Relaxed structures from a DFT study of one Mo atom on free-standing monolayer 1H-MoTe2 with one Mo vacancy

They can include metastable forms and reference structures, such as a clean host or a free molecule. Learned potentials proposed many of the starting structures, and made any amorphous part.

A slab (21 Mo and 42 Te atoms), relaxed in r2SCAN+rVV10:
63
Lattice="15.928 3.0653 0 -10.6187 12.2614 0 0 0 18" pbc="T T F"
Te 3.538 2.053 6.623
Te 7.082 2.061 6.604
Te 10.63 2.051 6.607
Te -1.751 5.142 6.585
Te 1.789 5.132 6.614
Te 5.325 5.128 6.609
Te 8.878 5.121 6.602
Te -7.036 8.184 6.583
Te -3.528 8.207 6.608
Te 0.016 8.177 6.611
Te 3.565 8.209 6.599
Te 7.104 8.201 6.61
Te 10.656 8.173 6.605
Te -5.29 11.261 6.611
Te -1.738 11.263 6.606
Te 1.777 11.252 6.6
Te 12.433 5.103 6.651
Te 5.331 11.282 6.656
Te 0.01 1.997 6.874
Te -8.898 11.281 6.876
Te 3.676 14.379 6.918
Mo 5.312 3.079 8.411
Mo 8.846 3.072 8.399
Mo 0.009 6.132 8.419
Mo 7.108 6.146 8.393
Mo 10.639 6.135 8.413
Mo -3.509 6.166 8.398
Mo 3.557 6.179 8.399
Mo -5.302 9.221 8.418
Mo -1.751 9.219 8.396
Mo 1.778 9.206 8.401
Mo 5.328 9.211 8.415
Mo 8.902 9.213 8.396
Mo -3.506 12.273 8.401
Mo 0.023 12.277 8.423
Mo 12.295 3.069 8.467
Mo -1.819 3.213 8.461
Mo 1.87 3.156 8.457
Mo 3.488 12.173 8.467
Mo 7.191 12.151 8.462
Mo -6.96 12.315 8.457
Te 7.084 2.062 10.197
Te 5.335 5.142 10.187
Te 8.858 5.122 10.197
Te 12.387 5.133 10.237
Te 1.817 5.205 10.237
Te -3.515 8.207 10.196
Te 0.009 8.19 10.195
Te 3.561 8.203 10.205
Te 7.116 8.185 10.187
Te 10.654 8.18 10.194
Te -5.214 11.247 10.239
Te -1.748 11.249 10.204
Te 5.336 11.229 10.234
Te 10.541 2.04 10.251
Te 3.588 2.083 10.253
Te -1.782 5.224 10.262
Te -6.979 8.112 10.263
Te 1.721 11.182 10.258
Te 0.013 2.357 10.356
Te -8.576 11.101 10.355
Te 3.298 14.161 10.384
Mo 0.022 0.018 11.417

A slab (21 Mo and 42 Te atoms, net moment 4 μB), relaxed in r2SCAN+rVV10:
63
Lattice="15.928 3.0653 0 -10.6187 12.2614 0 0 0 18" pbc="T T F"
Te 3.251 14.131 6.305
Te -0.137 14.26 6.505
Te 8.831 5.084 6.63
Te 12.418 5.149 6.562
Te -1.769 5.181 6.616
Te 10.625 8.191 6.636
Te -1.811 11.214 6.649
Te 1.719 11.16 6.55
Te 5.408 11.25 6.648
Te 7.01 2.019 6.677
Te 1.756 5.074 6.69
Te 5.289 5.067 6.684
Te -7.077 8.204 6.715
Te -3.573 8.194 6.699
Te -0.011 8.153 6.659
Te 3.55 8.171 6.658
Te 7.097 8.157 6.656
Te -0.018 1.99 6.794
Te 3.484 1.987 6.796
Te -5.374 11.24 6.754
Te -9.096 11.393 7.199
Mo 12.215 3.036 8.249
Mo 3.504 12.162 8.283
Mo 8.829 3.025 8.425
Mo -1.771 3.178 8.399
Mo 7.083 6.112 8.447
Mo 10.628 6.12 8.391
Mo 1.756 9.193 8.442
Mo 5.334 9.196 8.444
Mo 0.013 12.266 8.378
Mo 5.295 3.046 8.523
Mo -3.534 6.126 8.46
Mo -0.01 6.127 8.473
Mo 3.534 6.141 8.464
Mo -5.325 9.188 8.543
Mo -1.762 9.187 8.462
Mo 8.874 9.175 8.463
Mo -3.53 12.251 8.487
Mo 1.802 3.13 8.584
Mo 7.162 12.171 8.621
Mo -7.012 12.247 8.654
Te 3.892 14.582 9.426
Te 12.42 5.046 10.122
Te 8.878 5.085 10.208
Te 10.644 8.11 10.239
Te 3.542 8.193 10.241
Te 7.089 8.151 10.243
Te -1.708 11.245 10.232
Te 1.785 11.288 10.184
Te 0.032 14.291 10.192
Te 7.109 2.039 10.279
Te 0.006 2.125 10.262
Te -1.768 5.113 10.284
Te 5.316 5.128 10.264
Te 1.78 5.195 10.313
Te -3.505 8.151 10.278
Te 0.009 8.184 10.262
Te 5.235 11.254 10.271
Te 3.554 2.085 10.388
Te 8.924 11.116 10.368
Te -5.183 11.211 10.373
Te -8.517 11.028 10.685
Mo 4.979 13.795 11.695

A slab (21 Mo and 42 Te atoms), relaxed in r2SCAN+rVV10:
63
Lattice="15.928 3.0653 0 -10.6187 12.2614 0 0 0 18" pbc="T T F"
Te 3.352 14.206 6.957
Te 10.543 2.043 7.159
Te 12.402 5.149 7.233
Te 1.737 5.204 7.23
Te -5.26 11.175 7.222
Te 1.745 11.217 7.159
Te 5.367 11.225 7.221
Te 6.986 2.029 7.283
Te 5.248 5.052 7.299
Te 8.813 5.08 7.265
Te -1.749 5.184 7.262
Te -7.008 8.127 7.262
Te 7.086 8.14 7.265
Te -3.527 8.166 7.271
Te -0.007 8.208 7.264
Te 3.541 8.182 7.274
Te 10.634 8.153 7.258
Te -1.781 11.253 7.26
Te -0.114 2.042 7.387
Te -8.905 11.145 7.391
Te 3.328 1.935 7.492
Mo 12.324 3.05 8.914
Mo 3.524 12.221 8.911
Mo 8.813 3.024 9.047
Mo 10.608 6.105 9.04
Mo 1.762 9.238 9.048
Mo 5.326 9.204 9.045
Mo 0.037 12.295 8.994
Mo 5.242 3.029 9.116
Mo -1.842 3.221 9.106
Mo -3.529 6.134 9.07
Mo 3.504 6.14 9.083
Mo 7.041 6.103 9.066
Mo 0.012 6.196 9.097
Mo -5.268 9.182 9.09
Mo -1.768 9.212 9.061
Mo 8.877 9.157 9.062
Mo 7.175 12.113 9.1
Mo -3.561 12.248 9.073
Mo 1.608 3.376 9.165
Mo -6.893 11.985 9.158
Mo 1.28 0.746 9.298
Te 3.91 14.519 10.332
Te 12.385 5.042 10.807
Te 8.834 5.075 10.838
Te 3.546 8.224 10.845
Te 7.073 8.158 10.849
Te -1.713 11.281 10.823
Te 1.816 11.329 10.807
Te 5.269 11.272 10.815
Te 0.049 14.31 10.807
Te 3.389 1.963 10.857
Te 7.053 2.029 10.875
Te 5.272 5.092 10.879
Te -1.782 5.218 10.92
Te -6.995 8.079 10.905
Te 10.633 8.12 10.856
Te -3.504 8.165 10.874
Te 0.01 8.26 10.874
Te -0.098 2.301 11.044
Te 1.765 5.293 11
Te -8.671 11.027 11.033
Te -5.161 11.157 10.989

A slab (21 Mo and 42 Te atoms, net moment 6 μB), relaxed in r2SCAN+rVV10:
63
Lattice="15.928 3.0653 0 -10.6187 12.2614 0 0 0 18" pbc="T T F"
Te -0.037 2.262 6.35
Te 12.349 5.088 6.445
Te -1.806 5.239 6.397
Te 1.778 5.211 6.399
Te -0.072 14.267 6.446
Te 7.041 2.02 6.525
Te 5.281 5.099 6.526
Te 8.809 5.093 6.511
Te -0.002 8.213 6.512
Te 3.566 8.215 6.539
Te 7.076 8.19 6.55
Te 10.605 8.195 6.514
Te -1.777 11.243 6.533
Te 1.782 11.257 6.501
Te 3.519 1.923 6.61
Te -7.1 8.208 6.626
Te -3.576 8.211 6.55
Te -5.321 11.205 6.574
Te 5.36 11.288 6.617
Te 3.538 14.326 6.616
Te -9.033 11.344 7.038
Mo -1.856 3.241 8.169
Mo 1.788 3.257 8.214
Mo 8.833 3.029 8.302
Mo 12.252 3.02 8.254
Mo 5.309 3.067 8.326
Mo -3.525 6.142 8.308
Mo -0.007 6.124 8.266
Mo 3.499 6.146 8.309
Mo 7.056 6.128 8.319
Mo 10.607 6.121 8.27
Mo -1.773 9.199 8.323
Mo 1.767 9.22 8.317
Mo -3.534 12.248 8.349
Mo 0.019 12.28 8.308
Mo -5.296 9.202 8.413
Mo 5.322 9.206 8.37
Mo 8.866 9.172 8.354
Mo 3.503 12.187 8.366
Mo -6.931 12.14 8.501
Mo 7.12 12.176 8.518
Te -0.049 1.731 9.479
Te 12.414 5.1 10.007
Te 3.503 14.31 10.008
Te 3.479 2.073 10.122
Te 7.075 2.052 10.125
Te -1.748 5.105 10.097
Te 1.722 5.134 10.123
Te 5.28 5.121 10.108
Te 8.852 5.094 10.082
Te -3.493 8.142 10.147
Te 7.085 8.143 10.144
Te 10.657 8.122 10.104
Te 0.003 8.159 10.09
Te 3.519 8.168 10.123
Te -1.729 11.239 10.116
Te -0.026 14.294 10.132
Te 8.941 11.126 10.237
Te 1.727 11.227 10.154
Te 5.259 11.204 10.219
Te -5.149 11.202 10.268
Te -8.503 10.998 10.56
Mo 1.277 0.994 11.65

A slab (21 Mo and 42 Te atoms, net moment 2 μB), relaxed in r2SCAN+rVV10:
63
Lattice="15.928 3.0653 0 -10.6187 12.2614 0 0 0 18" pbc="T T F"
Te 0.01 2.053 7.2
Te 3.549 2.051 7.204
Te 7.088 2.05 7.206
Te 10.628 2.051 7.201
Te -1.759 5.118 7.204
Te 1.78 5.119 7.206
Te 5.319 5.116 7.202
Te 8.859 5.115 7.205
Te 12.399 5.117 7.206
Te -7.068 8.179 7.204
Te -3.53 8.181 7.206
Te 0.009 8.183 7.202
Te 3.549 8.183 7.206
Te 7.09 8.18 7.208
Te 10.63 8.181 7.202
Te -8.839 11.246 7.204
Te -5.3 11.245 7.201
Te -1.761 11.247 7.205
Te 1.779 11.248 7.206
Te 5.32 11.246 7.2
Te 3.549 14.313 7.203
Mo 0.009 0.011 8.998
Mo -1.756 3.074 8.999
Mo 1.778 3.072 8.999
Mo 5.318 3.075 9
Mo 8.861 3.071 9.001
Mo 12.396 3.07 8.999
Mo -3.531 6.136 9.001
Mo 0.009 6.143 9
Mo 3.554 6.138 9.001
Mo 7.087 6.134 9.001
Mo 10.628 6.141 9.001
Mo -5.3 9.205 9
Mo -1.759 9.203 9.001
Mo 1.776 9.202 9
Mo 5.319 9.207 9
Mo 8.864 9.202 9.001
Mo -7.066 12.268 8.999
Mo -3.533 12.266 9
Mo 0.008 12.272 9
Mo 3.553 12.269 8.999
Mo 7.088 12.265 8.999
Te 0.01 2.052 10.796
Te 3.548 2.05 10.794
Te 7.088 2.05 10.795
Te 10.629 2.051 10.799
Te -1.759 5.117 10.796
Te 1.78 5.117 10.794
Te 5.319 5.115 10.8
Te 8.86 5.115 10.797
Te 12.4 5.116 10.793
Te -7.07 8.181 10.796
Te -3.53 8.181 10.796
Te 0.009 8.183 10.8
Te 3.549 8.183 10.796
Te 7.089 8.181 10.794
Te 10.63 8.181 10.8
Te -8.84 11.247 10.792
Te -5.301 11.246 10.799
Te -1.761 11.248 10.796
Te 1.78 11.249 10.794
Te 5.32 11.248 10.798
Te 3.55 14.314 10.794
